Relaxed structures from a DFT study of interstitial H at the metastable form of the coincidence interface of Al3Sc(111) with N-terminated wurtzite AlN(000-1)

They can include metastable forms and reference structures, such as a clean host or a free molecule. Learned potentials proposed many of the starting structures, and made any amorphous part.

A slab (Al133HN52Sc27, net moment 6.4 μB), relaxed in r2SCAN with the first 42 atoms held:
213
Lattice="11.5584 0 0 -5.7792 10.0099 0 0 0 37.69" pbc="T T F"
N 8.051 0.807 13.53
N -0.331 1.564 13.531
Al 9.42 2.101 13.467
N 8.975 3.933 13.534
N 4.977 0.054 13.588
N 2.796 2.352 13.649
N 5.889 3.166 13.575
N 0.543 4.616 13.584
N 3.635 5.432 13.571
N -1.694 6.969 13.589
N 1.389 7.705 13.645
N 4.478 8.525 13.577
N -3.926 9.286 13.589
N 6.724 6.248 13.651
Al 3.196 0.533 14.184
Al 6.301 1.373 14.181
Al 0.986 2.839 14.209
Al 4.128 3.683 14.192
Al 7.207 4.435 14.203
Al -1.216 5.163 14.187
Al 1.875 5.885 14.189
Al 4.902 6.737 14.185
Al -3.457 7.501 14.184
Al -0.384 8.271 14.18
Al 2.717 9.033 14.196
Al 5.828 9.775 14.185
Al -2.169 7.077 16.733
Al -3.611 9.604 16.727
Al -0.705 9.588 16.729
Al 6.504 2.029 16.802
Al 0.692 2.117 16.83
Sc 3.564 2.085 16.826
Al 5.026 4.549 16.766
Al 7.94 4.536 16.832
Al -0.761 4.61 16.803
Al 2.16 4.64 16.764
Sc 6.538 7.043 16.824
Sc 0.753 7.132 16.829
Al 3.672 7.075 16.76
Al 2.222 9.6 16.828
Al 5.111 9.616 16.797
Sc 9.395 2.08 16.916
N 3.197 0.56 6.543
N 4.081 3.641 6.535
N 1.849 5.937 6.541
N 4.965 6.726 6.503
N -3.476 7.491 6.544
N -0.371 8.258 6.521
N 6.308 1.321 6.555
N 0.954 2.855 6.591
N 7.194 4.409 6.556
N -1.257 5.18 6.567
N 2.743 9.027 6.561
N 5.852 9.805 6.618
Al 5.027 0.025 6.837
N 9.418 2.099 6.816
Al -1.644 6.962 6.844
Al 4.573 8.498 6.846
Al 8.044 0.843 6.875
Al -0.339 1.572 6.861
Al 2.69 2.372 6.865
Al 5.875 3.063 6.859
Al 9.017 3.919 6.877
Al 0.475 4.614 6.851
Al 3.677 5.483 6.854
Al 6.685 6.226 6.853
Al 1.35 7.754 6.86
Al -3.972 9.305 6.879
N 4.938 0.047 8.812
Al 9.409 2.093 8.835
N 2.8 2.338 8.799
N 5.852 3.176 8.799
N 0.547 4.694 8.817
N 3.613 5.411 8.801
N 6.763 6.225 8.794
N -1.725 6.995 8.816
N 1.422 7.724 8.798
N 4.48 8.504 8.818
N -3.885 9.273 8.816
N 8.06 0.766 8.89
N 8.933 3.926 8.89
N -0.351 1.591 8.968
Al 6.275 1.336 9.184
Al 0.999 2.884 9.187
Al -1.245 5.202 9.196
Al 4.957 6.719 9.204
Al -0.377 8.264 9.207
Al 5.85 9.776 9.173
Al 3.201 0.551 9.297
Al 4.082 3.639 9.289
Al 7.175 4.444 9.291
Al 1.856 5.946 9.293
Al -3.467 7.489 9.296
Al 2.735 8.997 9.297
N 6.266 1.353 11.15
N 3.184 0.56 11.219
N 1.027 2.88 11.163
N 4.085 3.642 11.205
N 7.165 4.452 11.204
N -1.225 5.199 11.16
N 1.861 5.949 11.211
N 4.964 6.714 11.17
N -3.479 7.484 11.22
N -0.361 8.263 11.181
N 2.719 8.991 11.211
N 5.865 9.748 11.152
Al 8.03 0.789 11.545
Al -0.317 1.567 11.459
N 9.405 2.106 11.456
Al 4.971 0.05 11.641
Al 8.966 3.957 11.552
Al 0.534 4.645 11.644
Al -1.687 6.975 11.644
Al 4.513 8.511 11.639
Al 2.766 2.359 11.68
Al 5.865 3.14 11.658
Al 3.638 5.438 11.653
Al 6.725 6.234 11.682
Al 1.392 7.724 11.68
Al -3.935 9.283 11.658
Sc 0.756 0.441 19.227
Al 3.627 0.398 19.17
Sc 6.517 0.377 19.223
Al 9.42 0.395 19.203
Al -0.713 2.944 19.206
Al 2.158 2.944 19.173
Al 5.071 2.905 19.154
Al 7.927 2.907 19.205
Sc -2.197 5.431 19.224
Al 0.716 5.419 19.154
Sc 3.619 5.42 19.227
Al 6.493 5.392 19.173
Al -3.596 7.937 19.171
Al -0.732 7.923 19.171
Al 2.206 7.92 19.173
Al 5.073 7.933 19.152
Sc 3.631 8.749 21.55
Al -0.704 1.248 21.569
Al 5.065 1.24 21.561
Al 7.952 1.239 21.566
Al 2.179 1.252 21.565
Sc 6.503 3.746 21.551
Al -2.164 3.759 21.569
Sc 0.731 3.76 21.552
Al 3.619 3.755 21.565
Al 5.066 6.249 21.561
Al -3.608 6.254 21.561
Al -0.719 6.257 21.556
Al 2.182 6.253 21.56
Al -5.039 8.76 21.561
Sc -2.158 8.755 21.552
Al 0.733 8.751 21.56
Al 0.732 2.079 23.923
Sc 3.623 2.077 23.941
Al 6.51 2.076 23.915
Sc 9.4 2.08 23.936
Al -0.713 4.587 23.924
Al 2.177 4.588 23.92
Al 5.075 4.583 23.916
Al 7.954 4.581 23.924
Al -2.155 7.093 23.932
Sc 0.73 7.087 23.93
Al 3.63 7.079 23.911
Sc 6.52 7.086 23.933
Al -3.595 9.586 23.931
Al -0.72 9.582 23.928
Al 2.172 9.587 23.919
Al 5.072 9.587 23.924
Sc 0.72 0.407 26.289
Al 3.619 0.401 26.33
Sc 6.502 0.408 26.267
Al 9.391 0.426 26.301
Al -0.717 2.922 26.292
Al 2.167 2.917 26.296
Al 5.094 2.929 26.262
Al 7.965 2.908 26.305
Sc -2.148 5.417 26.268
Al 0.732 5.433 26.303
Sc 3.647 5.418 26.276
Al 6.533 5.431 26.304
Al -3.57 7.935 26.331
Al -0.714 7.917 26.338
Al 2.169 7.913 26.279
Al 5.084 7.918 26.277
Al 5.15 1.27 28.612
Al 3.634 3.739 28.647
Sc 6.491 3.744 28.643
Al 9.365 3.734 28.622
Al 2.262 6.196 28.603
Sc 3.644 8.717 28.58
Al -0.71 1.233 28.685
Al 7.993 1.246 28.708
Al 2.092 1.256 28.659
Sc 0.703 3.779 28.652
Al 5.095 6.231 28.693
Al -3.546 6.253 28.697
Al -0.73 6.285 28.721
Al 0.795 8.684 28.652
Al -5.022 8.76 28.716
Sc -2.138 8.839 28.846
H 4.624 0.365 30.053
Al 0.993 6.989 30.82
Sc 3.671 1.998 30.887
Al 9.57 2.233 30.948
Al 0.782 2.096 31.04
Al 2.315 4.544 30.988
Al 8.244 4.638 31.003
Sc 6.651 7.042 31.05
Al 5.002 4.655 31.068
Al 3.713 7.06 31.055
Al 5.06 9.634 31.065
Sc 2.192 9.66 31.123
Al -3.85 9.733 31.152

A slab (Al133HN52Sc27, net moment 5.4 μB), relaxed in r2SCAN with the first 42 atoms held:
213
Lattice="11.5584 0 0 -5.7792 10.0099 0 0 0 37.69" pbc="T T F"
N 8.051 0.807 13.53
N -0.331 1.564 13.531
Al 9.42 2.101 13.467
N 8.975 3.933 13.534
N 4.977 0.054 13.588
N 2.796 2.352 13.649
N 5.889 3.166 13.575
N 0.543 4.616 13.584
N 3.635 5.432 13.571
N -1.694 6.969 13.589
N 1.389 7.705 13.645
N 4.478 8.525 13.577
N -3.926 9.286 13.589
N 6.724 6.248 13.651
Al 3.196 0.533 14.184
Al 6.301 1.373 14.181
Al 0.986 2.839 14.209
Al 4.128 3.683 14.192
Al 7.207 4.435 14.203
Al -1.216 5.163 14.187
Al 1.875 5.885 14.189
Al 4.902 6.737 14.185
Al -3.457 7.501 14.184
Al -0.384 8.271 14.18
Al 2.717 9.033 14.196
Al 5.828 9.775 14.185
Al -2.169 7.077 16.733
Al -3.611 9.604 16.727
Al -0.705 9.588 16.729
Al 6.504 2.029 16.802
Al 0.692 2.117 16.83
Sc 3.564 2.085 16.826
Al 5.026 4.549 16.766
Al 7.94 4.536 16.832
Al -0.761 4.61 16.803
Al 2.16 4.64 16.764
Sc 6.538 7.043 16.824
Sc 0.753 7.132 16.829
Al 3.672 7.075 16.76
Al 2.222 9.6 16.828
Al 5.111 9.616 16.797
Sc 9.395 2.08 16.916
H -1.268 5.164 5.315
N -1.256 5.178 6.339
N 3.196 0.554 6.54
N 4.086 3.64 6.539
N 1.849 5.943 6.534
N 4.967 6.725 6.52
N -3.482 7.483 6.539
N -0.369 8.258 6.497
N 6.31 1.327 6.574
N 0.959 2.857 6.558
N 7.197 4.412 6.555
N 2.747 9.031 6.56
N 5.853 9.807 6.612
Al 5.029 0.023 6.836
N 9.423 2.107 6.808
Al 5.92 3.11 6.846
Al 6.698 6.164 6.835
Al 4.577 8.501 6.849
Al 8.051 0.847 6.878
Al -0.334 1.575 6.855
Al 2.693 2.369 6.859
Al 8.926 3.906 6.878
Al 0.523 4.601 6.858
Al 3.676 5.481 6.859
Al -1.654 7.013 6.853
Al 1.35 7.761 6.851
Al -3.975 9.299 6.876
N 4.936 0.039 8.81
Al 9.425 2.104 8.83
N 2.789 2.342 8.795
N 5.835 3.155 8.815
N 0.507 4.707 8.783
N 3.607 5.409 8.803
N 6.753 6.254 8.804
N -1.714 6.949 8.783
N 1.423 7.729 8.793
N 4.478 8.508 8.817
N -3.877 9.27 8.812
N 8.066 0.779 8.891
N 8.99 3.951 8.867
N -0.342 1.589 8.957
Al 6.269 1.337 9.185
Al 0.993 2.886 9.188
Al 7.183 4.446 9.192
Al 4.959 6.723 9.205
Al -0.377 8.256 9.196
Al 5.855 9.775 9.17
Al 3.2 0.555 9.294
Al 4.083 3.632 9.291
Al -1.243 5.198 9.313
Al 1.849 5.949 9.282
Al -3.468 7.482 9.29
Al 2.735 9.004 9.295
N 5.867 9.748 11.15
N 3.182 0.562 11.217
N 6.267 1.346 11.153
N 1.024 2.887 11.158
N 4.08 3.643 11.208
N 7.172 4.449 11.163
N -1.222 5.203 11.207
N 1.854 5.946 11.202
N 4.959 6.715 11.173
N -3.469 7.485 11.215
N -0.366 8.258 11.172
N 2.718 8.991 11.209
Al 8.03 0.79 11.545
Al -0.317 1.567 11.464
N 9.406 2.107 11.456
Al 4.971 0.051 11.639
Al 5.87 3.144 11.637
Al 8.951 3.954 11.561
Al 4.513 8.51 11.639
Al 2.766 2.361 11.68
Al 0.543 4.644 11.669
Al 3.637 5.438 11.651
Al 6.728 6.225 11.657
Al -1.689 6.985 11.667
Al 1.391 7.724 11.676
Al -3.933 9.282 11.656
Sc 0.757 0.441 19.227
Al 3.627 0.398 19.17
Sc 6.516 0.378 19.221
Al 9.42 0.395 19.204
Al -0.712 2.943 19.206
Al 2.159 2.945 19.174
Al 5.07 2.906 19.155
Al 7.926 2.907 19.205
Sc -2.197 5.431 19.223
Al 0.717 5.419 19.154
Sc 3.619 5.42 19.227
Al 6.493 5.392 19.174
Al -3.596 7.937 19.171
Al -0.732 7.923 19.171
Al 2.206 7.92 19.173
Al 5.073 7.933 19.153
Al -0.703 1.249 21.567
Al 5.065 1.242 21.562
Al 7.952 1.24 21.564
Al 2.18 1.252 21.567
Sc 6.502 3.746 21.553
Al -2.164 3.76 21.566
Sc 0.732 3.761 21.551
Al 3.619 3.755 21.567
Al 5.066 6.247 21.564
Al -3.609 6.255 21.56
Al -0.718 6.258 21.554
Al 2.183 6.253 21.56
Sc 3.632 8.749 21.55
Al -5.038 8.761 21.562
Sc -2.158 8.755 21.551
Al 0.733 8.753 21.559
Al 0.735 2.079 23.923
Sc 3.625 2.081 23.95
Al 6.51 2.08 23.919
Sc 9.402 2.084 23.93
Al -0.712 4.587 23.922
Al 2.178 4.588 23.921
Al 5.073 4.581 23.924
Al 7.956 4.582 23.921
Al -2.157 7.093 23.926
Sc 0.728 7.088 23.929
Al 3.629 7.08 23.913
Sc 6.519 7.085 23.936
Al -3.592 9.588 23.933
Al -0.719 9.586 23.926
Al 2.172 9.591 23.915
Al 5.076 9.589 23.922
Sc 0.735 0.41 26.294
Al 3.629 0.403 26.336
Sc 6.508 0.413 26.255
Al 9.397 0.431 26.285
Al -0.714 2.92 26.288
Al 2.177 2.916 26.302
Al 5.083 2.911 26.31
Al 7.958 2.918 26.3
Sc -2.149 5.424 26.259
Al 0.731 5.429 26.302
Sc 3.64 5.419 26.276
Al 6.526 5.417 26.312
Al -3.581 7.93 26.321
Al -0.718 7.922 26.332
Al 2.158 7.915 26.274
Al 5.081 7.921 26.281
Al 8.02 1.272 28.633
Al 9.37 3.743 28.603
Sc 0.714 3.761 28.647
Al 2.245 6.202 28.601
Al 0.735 8.714 28.65
Sc 3.606 8.738 28.568
Al -0.701 1.234 28.67
Al 2.146 1.239 28.692
Al 5.15 1.196 28.75
Sc 6.488 3.737 28.692
Al 3.633 3.764 28.666
Al -3.575 6.246 28.678
Al 5.079 6.246 28.69
Al -0.731 6.269 28.713
Al -5.047 8.774 28.716
Sc -2.179 8.779 28.807
Al 0.963 7.034 30.804
Al 9.547 2.247 30.911
Al 0.752 2.09 31.035
Sc 3.623 2.088 30.969
Al 2.273 4.605 31.002
Al 8.3 4.697 30.995
Al 3.685 7.123 31.033
Sc 6.639 7.062 31.044
Al 5.015 9.644 31.041
Sc 2.029 9.782 31.046
Al 4.959 4.713 31.09
Al -3.847 9.747 31.151
